Relaxed surfaces of Ba6Mg11F34 (P-1)

Miller indices refer to the conventional cell with roughly a = 7.5 Å, b = 9.9 Å, c = 10.0 Å, alpha = 81.5°, beta = 72.4°, gamma = 71.8°. A slab's termination, or an adsorbate's site, needn't be the most stable one. Unless it was free, the lattice is the bulk crystal's, which may come from another functional.

A (100) slab (12 Ba, 68 F and 22 Mg atoms), relaxed in r2SCAN with the first 76 atoms held:
102
Lattice="9.8959 0 0 1.486 9.9048 0 0 0 29.1955" pbc="T T F"
F 3.898 9.778 6.661
F 2.486 5.834 6.905
F 7.905 3.332 6.954
F 9.134 8.328 7.126
Ba 1.954 8.275 7.325
F 5.338 0.504 7.68
F 10.422 3.983 7.747
F 6.091 5.495 7.718
Ba 8.596 5.866 7.904
Mg 5.235 9.353 7.906
Mg 9.205 2.53 8.11
F 4.234 7.721 8.188
F 3.056 2.862 8.279
F 8.006 0.988 8.479
Ba 5.681 3.03 8.459
Mg 2.252 4.683 8.459
Mg 8.256 9.371 8.592
F 6.694 8.054 8.705
F 1.217 6.322 9.005
F 0.603 1.503 9.083
Mg 5.305 6.529 9.176
F 4 5.111 9.444
F 8.324 3.597 9.474
F 3.053 0.144 9.556
F 9.295 8.144 9.698
Mg 2.34 1.957 9.924
F 1.677 3.799 10.338
F 6.667 5.625 10.274
F 2.119 8.705 10.303
F 6.21 0.288 10.423
F 4.079 2.438 10.722
Mg 10.775 7.22 10.658
F 4.808 7.444 10.9
F 9.425 5.72 10.994
Mg 7.904 4.374 11.182
Mg 3.844 9.112 11.228
F 6.572 2.912 11.292
Ba 8.896 0.83 11.375
F 1.682 1.105 11.568
F 2.054 6.089 11.74
Mg 5.331 1.414 11.77
F 9.305 3.305 12.029
Mg 0.897 4.528 12.003
F 5.517 9.862 12.121
Ba 7.308 7.858 12.154
F 10.012 8.208 12.172
Ba 4.477 4.948 12.401
F 7.25 5.206 12.8
F 6.676 0.542 12.955
F 3.099 8.735 12.965
F 2.199 3.604 13.199
F 4.82 2.266 13.497
F 10.239 5.328 13.74
F 5.406 7.04 13.73
F 9.665 0.664 13.895
Ba 2.542 0.922 14.295
F 8.389 7.566 14.523
Ba 1.197 7.917 14.541
F 2.988 5.913 14.574
Mg 6.122 1.342 14.692
F 7.61 2.565 14.667
Mg 1.688 4.456 14.925
F 6.451 9.686 14.955
F 5.337 4.765 15.127
Ba 8.019 5.04 15.32
F 0.447 2.958 15.404
Mg 9.011 1.496 15.514
Mg 4.661 6.663 15.467
F 7.49 0.15 15.701
F 3.697 8.331 15.796
F 2.94 3.432 15.974
Mg 7.626 8.554 16.037
F 10.705 5.582 16.272
F 0.352 0.245 16.421
F 5.342 2.071 16.358
F 6.386 7.07 16.392
Mg 4.69 3.862 16.797
F 9.098 7.62 17.003
F 3.98 5.702 17.145
F 8.59 2.267 17.225
F 3.024 0.746 17.265
Mg 3.198 9.237 17.522
F 6.419 4.36 17.629
F 7.291 9.448 17.689
F 1.812 7.712 17.984
Mg 10.149 6.396 18.102
Ba 1.334 2.83 18.235
F 8.91 4.876 18.222
Mg 4.765 1.157 18.262
F 3.961 2.976 18.435
F 4.272 8.042 18.507
Mg 7.714 3.33 18.592
Mg 3.275 6.407 18.784
Ba 9.799 9.898 18.805
F 0.923 0.365 18.98
F 6.49 1.88 18.953
F 1.684 5.355 19.012
Ba 6.562 7.453 19.338
F 9.275 7.434 19.572
F 9.012 2.526 19.747
F 6.046 9.898 19.805
F 4.61 5.977 20.03

A (100) slab with CO added as an adsorbate (12 Ba, 1 C, 68 F, 22 Mg and 1 O atoms), relaxed in r2SCAN with the first 76 atoms held:
104
Lattice="9.8959 0 0 1.486 9.9048 0 0 0 29.1955" pbc="T T F"
F 3.898 9.778 6.661
F 2.486 5.834 6.905
F 7.905 3.332 6.954
F 9.134 8.328 7.126
Ba 1.954 8.275 7.325
F 5.338 0.504 7.68
F 10.422 3.983 7.747
F 6.091 5.495 7.718
Ba 8.596 5.866 7.904
Mg 5.235 9.353 7.906
Mg 9.205 2.53 8.11
F 4.234 7.721 8.188
F 3.056 2.862 8.279
F 8.006 0.988 8.479
Ba 5.681 3.03 8.459
Mg 2.252 4.683 8.459
Mg 8.256 9.371 8.592
F 6.694 8.054 8.705
F 1.217 6.322 9.005
F 0.603 1.503 9.083
Mg 5.305 6.529 9.176
F 4 5.111 9.444
F 8.324 3.597 9.474
F 3.053 0.144 9.556
F 9.295 8.144 9.698
Mg 2.34 1.957 9.924
F 1.677 3.799 10.338
F 6.667 5.625 10.274
F 2.119 8.705 10.303
F 6.21 0.288 10.423
F 4.079 2.438 10.722
Mg 10.775 7.22 10.658
F 4.808 7.444 10.9
F 9.425 5.72 10.994
Mg 7.904 4.374 11.182
Mg 3.844 9.112 11.228
F 6.572 2.912 11.292
Ba 8.896 0.83 11.375
F 1.682 1.105 11.568
F 2.054 6.089 11.74
Mg 5.331 1.414 11.77
F 9.305 3.305 12.029
Mg 0.897 4.528 12.003
F 5.517 9.862 12.121
Ba 7.308 7.858 12.154
F 10.012 8.208 12.172
Ba 4.477 4.948 12.401
F 7.25 5.206 12.8
F 6.676 0.542 12.955
F 3.099 8.735 12.965
F 2.199 3.604 13.199
F 4.82 2.266 13.497
F 10.239 5.328 13.74
F 5.406 7.04 13.73
F 9.665 0.664 13.895
Ba 2.542 0.922 14.295
F 8.389 7.566 14.523
Ba 1.197 7.917 14.541
F 2.988 5.913 14.574
Mg 6.122 1.342 14.692
F 7.61 2.565 14.667
Mg 1.688 4.456 14.925
F 6.451 9.686 14.955
F 5.337 4.765 15.127
Ba 8.019 5.04 15.32
F 0.447 2.958 15.404
Mg 9.011 1.496 15.514
Mg 4.661 6.663 15.467
F 7.49 0.15 15.701
F 3.697 8.331 15.796
F 2.94 3.432 15.974
Mg 7.626 8.554 16.037
F 10.705 5.582 16.272
F 0.352 0.245 16.421
F 5.342 2.071 16.358
F 6.386 7.07 16.392
Mg 4.668 3.9 16.794
F 4.021 5.744 17.144
F 9.003 7.556 17.093
F 8.573 2.252 17.228
F 2.981 0.74 17.253
F 6.407 4.362 17.648
Mg 3.168 9.196 17.555
F 7.113 9.418 17.717
F 1.895 7.647 17.953
Mg 4.748 1.218 18.068
Mg 10.234 6.333 18.08
Ba 1.255 2.767 18.226
F 8.895 4.839 18.212
F 3.926 2.989 18.389
Mg 7.685 3.267 18.58
F 4.352 8.094 18.622
Mg 3.34 6.415 18.815
F 6.395 1.867 18.941
F 1.779 5.272 18.944
F 0.896 0.316 19.028
Ba 6.793 7.062 19.177
Ba 9.634 9.795 19.234
F 9.507 7.207 19.621
F 8.937 2.505 19.794
F 4.69 5.86 19.983
C 3.935 0.606 20.239
F 7.528 9.076 20.415
O 3.524 0.462 21.275

A (100) slab with CO added as an adsorbate (12 Ba, 1 C, 68 F, 22 Mg and 1 O atoms), relaxed in r2SCAN with the first 76 atoms held:
104
Lattice="9.8959 0 0 1.486 9.9048 0 0 0 29.1955" pbc="T T F"
F 3.898 9.778 6.661
F 2.486 5.834 6.905
F 7.905 3.332 6.954
F 9.134 8.328 7.126
Ba 1.954 8.275 7.325
F 5.338 0.504 7.68
F 10.422 3.983 7.747
F 6.091 5.495 7.718
Ba 8.596 5.866 7.904
Mg 5.235 9.353 7.906
Mg 9.205 2.53 8.11
F 4.234 7.721 8.188
F 3.056 2.862 8.279
F 8.006 0.988 8.479
Ba 5.681 3.03 8.459
Mg 2.252 4.683 8.459
Mg 8.256 9.371 8.592
F 6.694 8.054 8.705
F 1.217 6.322 9.005
F 0.603 1.503 9.083
Mg 5.305 6.529 9.176
F 4 5.111 9.444
F 8.324 3.597 9.474
F 3.053 0.144 9.556
F 9.295 8.144 9.698
Mg 2.34 1.957 9.924
F 1.677 3.799 10.338
F 6.667 5.625 10.274
F 2.119 8.705 10.303
F 6.21 0.288 10.423
F 4.079 2.438 10.722
Mg 10.775 7.22 10.658
F 4.808 7.444 10.9
F 9.425 5.72 10.994
Mg 7.904 4.374 11.182
Mg 3.844 9.112 11.228
F 6.572 2.912 11.292
Ba 8.896 0.83 11.375
F 1.682 1.105 11.568
F 2.054 6.089 11.74
Mg 5.331 1.414 11.77
F 9.305 3.305 12.029
Mg 0.897 4.528 12.003
F 5.517 9.862 12.121
Ba 7.308 7.858 12.154
F 10.012 8.208 12.172
Ba 4.477 4.948 12.401
F 7.25 5.206 12.8
F 6.676 0.542 12.955
F 3.099 8.735 12.965
F 2.199 3.604 13.199
F 4.82 2.266 13.497
F 10.239 5.328 13.74
F 5.406 7.04 13.73
F 9.665 0.664 13.895
Ba 2.542 0.922 14.295
F 8.389 7.566 14.523
Ba 1.197 7.917 14.541
F 2.988 5.913 14.574
Mg 6.122 1.342 14.692
F 7.61 2.565 14.667
Mg 1.688 4.456 14.925
F 6.451 9.686 14.955
F 5.337 4.765 15.127
Ba 8.019 5.04 15.32
F 0.447 2.958 15.404
Mg 9.011 1.496 15.514
Mg 4.661 6.663 15.467
F 7.49 0.15 15.701
F 3.697 8.331 15.796
F 2.94 3.432 15.974
Mg 7.626 8.554 16.037
F 10.705 5.582 16.272
F 0.352 0.245 16.421
F 5.342 2.071 16.358
F 6.386 7.07 16.392
Mg 4.687 3.868 16.809
F 9.051 7.589 17.034
F 8.592 2.278 17.221
F 3.982 5.711 17.168
F 3.02 0.734 17.283
Mg 3.198 9.211 17.523
F 6.425 4.364 17.626
F 7.3 9.462 17.672
F 1.816 7.706 17.918
Mg 10.179 6.387 18.094
Ba 1.344 2.803 18.223
Mg 4.767 1.143 18.277
F 8.893 4.9 18.251
F 3.962 2.96 18.442
F 4.3 8.038 18.513
Mg 7.717 3.335 18.596
Ba 8.305 -0.001 18.793
Mg 3.289 6.417 18.854
F 0.922 0.323 18.998
F 6.491 1.887 18.957
F 1.702 5.317 18.979
Ba 6.625 7.391 19.247
F 9.364 7.439 19.596
F 9.021 2.518 19.74
F 6.096 9.851 19.809
F 4.722 5.907 19.984
C 2.459 7.578 20.883
O 2.181 8.105 21.835

A (100) slab with CO added as an adsorbate (12 Ba, 1 C, 68 F, 22 Mg and 1 O atoms), relaxed in r2SCAN with the first 76 atoms held:
104
Lattice="9.8959 0 0 1.486 9.9048 0 0 0 29.1955" pbc="T T F"
F 3.898 9.778 6.661
F 2.486 5.834 6.905
F 7.905 3.332 6.954
F 9.134 8.328 7.126
Ba 1.954 8.275 7.325
F 5.338 0.504 7.68
F 10.422 3.983 7.747
F 6.091 5.495 7.718
Ba 8.596 5.866 7.904
Mg 5.235 9.353 7.906
Mg 9.205 2.53 8.11
F 4.234 7.721 8.188
F 3.056 2.862 8.279
F 8.006 0.988 8.479
Ba 5.681 3.03 8.459
Mg 2.252 4.683 8.459
Mg 8.256 9.371 8.592
F 6.694 8.054 8.705
F 1.217 6.322 9.005
F 0.603 1.503 9.083
Mg 5.305 6.529 9.176
F 4 5.111 9.444
F 8.324 3.597 9.474
F 3.053 0.144 9.556
F 9.295 8.144 9.698
Mg 2.34 1.957 9.924
F 1.677 3.799 10.338
F 6.667 5.625 10.274
F 2.119 8.705 10.303
F 6.21 0.288 10.423
F 4.079 2.438 10.722
Mg 10.775 7.22 10.658
F 4.808 7.444 10.9
F 9.425 5.72 10.994
Mg 7.904 4.374 11.182
Mg 3.844 9.112 11.228
F 6.572 2.912 11.292
Ba 8.896 0.83 11.375
F 1.682 1.105 11.568
F 2.054 6.089 11.74
Mg 5.331 1.414 11.77
F 9.305 3.305 12.029
Mg 0.897 4.528 12.003
F 5.517 9.862 12.121
Ba 7.308 7.858 12.154
F 10.012 8.208 12.172
Ba 4.477 4.948 12.401
F 7.25 5.206 12.8
F 6.676 0.542 12.955
F 3.099 8.735 12.965
F 2.199 3.604 13.199
F 4.82 2.266 13.497
F 10.239 5.328 13.74
F 5.406 7.04 13.73
F 9.665 0.664 13.895
Ba 2.542 0.922 14.295
F 8.389 7.566 14.523
Ba 1.197 7.917 14.541
F 2.988 5.913 14.574
Mg 6.122 1.342 14.692
F 7.61 2.565 14.667
Mg 1.688 4.456 14.925
F 6.451 9.686 14.955
F 5.337 4.765 15.127
Ba 8.019 5.04 15.32
F 0.447 2.958 15.404
Mg 9.011 1.496 15.514
Mg 4.661 6.663 15.467
F 7.49 0.15 15.701
F 3.697 8.331 15.796
F 2.94 3.432 15.974
Mg 7.626 8.554 16.037
F 10.705 5.582 16.272
F 0.352 0.245 16.421
F 5.342 2.071 16.358
F 6.386 7.07 16.392
Mg 4.695 3.862 16.795
F 9.098 7.619 17
F 8.585 2.279 17.226
F 3.983 5.7 17.153
F 3.029 0.752 17.253
Mg 3.207 9.242 17.516
F 6.427 4.352 17.616
F 7.29 9.442 17.687
F 1.813 7.714 17.983
Mg 10.146 6.395 18.103
Ba 1.331 2.831 18.229
F 8.92 4.873 18.229
Mg 4.769 1.155 18.252
F 3.974 2.979 18.444
F 4.283 8.04 18.487
Mg 7.713 3.344 18.633
Mg 3.261 6.423 18.778
Ba 9.815 9.9 18.782
F 6.496 1.86 18.948
F 0.942 0.36 18.976
F 1.682 5.357 19.01
Ba 6.566 7.454 19.328
F 9.273 7.439 19.57
F 9.038 2.485 19.738
F 6.039 9.9 19.801
F 4.562 6.015 20.067
O 6.742 4.194 20.619
C 5.947 3.971 21.394

A (100) slab (12 Ba, 68 F and 22 Mg atoms), relaxed in r2SCAN with the first 76 atoms held:
102
Lattice="9.8959 0 0 1.486 9.9048 0 0 0 29.1955" pbc="T T F"
F 3.898 9.778 6.661
F 2.486 5.834 6.905
F 7.905 3.332 6.954
F 9.134 8.328 7.126
Ba 1.954 8.275 7.325
F 5.338 0.504 7.68
F 10.422 3.983 7.747
F 6.091 5.495 7.718
Ba 8.596 5.866 7.904
Mg 5.235 9.353 7.906
Mg 9.205 2.53 8.11
F 4.234 7.721 8.188
F 3.056 2.862 8.279
F 8.006 0.988 8.479
Ba 5.681 3.03 8.459
Mg 2.252 4.683 8.459
Mg 8.256 9.371 8.592
F 6.694 8.054 8.705
F 1.217 6.322 9.005
F 0.603 1.503 9.083
Mg 5.305 6.529 9.176
F 4 5.111 9.444
F 8.324 3.597 9.474
F 3.053 0.144 9.556
F 9.295 8.144 9.698
Mg 2.34 1.957 9.924
F 1.677 3.799 10.338
F 6.667 5.625 10.274
F 2.119 8.705 10.303
F 6.21 0.288 10.423
F 4.079 2.438 10.722
Mg 10.775 7.22 10.658
F 4.808 7.444 10.9
F 9.425 5.72 10.994
Mg 7.904 4.374 11.182
Mg 3.844 9.112 11.228
F 6.572 2.912 11.292
Ba 8.896 0.83 11.375
F 1.682 1.105 11.568
F 2.054 6.089 11.74
Mg 5.331 1.414 11.77
F 9.305 3.305 12.029
Mg 0.897 4.528 12.003
F 5.517 9.862 12.121
Ba 7.308 7.858 12.154
F 10.012 8.208 12.172
Ba 4.477 4.948 12.401
F 7.25 5.206 12.8
F 6.676 0.542 12.955
F 3.099 8.735 12.965
F 2.199 3.604 13.199
F 4.82 2.266 13.497
F 10.239 5.328 13.74
F 5.406 7.04 13.73
F 9.665 0.664 13.895
Ba 2.542 0.922 14.295
F 8.389 7.566 14.523
Ba 1.197 7.917 14.541
F 2.988 5.913 14.574
Mg 6.122 1.342 14.692
F 7.61 2.565 14.667
Mg 1.688 4.456 14.925
F 6.451 9.686 14.955
F 5.337 4.765 15.127
Ba 8.019 5.04 15.32
F 0.447 2.958 15.404
Mg 9.011 1.496 15.514
Mg 4.661 6.663 15.467
F 7.49 0.15 15.701
F 3.697 8.331 15.796
F 2.94 3.432 15.974
Mg 7.626 8.554 16.037
F 10.705 5.582 16.272
F 0.352 0.245 16.421
F 5.342 2.071 16.358
F 6.386 7.07 16.392
Mg 4.661 3.905 16.801
F 4.012 5.738 17.144
F 8.995 7.553 17.095
F 8.568 2.247 17.233
F 2.999 0.713 17.343
F 6.398 4.352 17.649
Mg 3.152 9.186 17.572
F 7.103 9.421 17.71
Mg 4.784 1.225 18.024
F 1.881 7.637 17.952
Mg 10.216 6.327 18.083
F 8.895 4.826 18.208
Ba 1.244 2.754 18.254
F 3.929 2.95 18.4
Mg 7.679 3.266 18.584
F 4.333 8.076 18.622
Mg 3.326 6.404 18.816
F 6.382 1.862 18.944
F 1.765 5.263 18.947
F 0.855 0.305 19.029
Ba 6.762 7.094 19.208
Ba 9.617 9.793 19.28
F 9.486 7.2 19.627
F 8.919 2.512 19.812
F 4.672 5.839 19.983
F 7.484 9.118 20.381
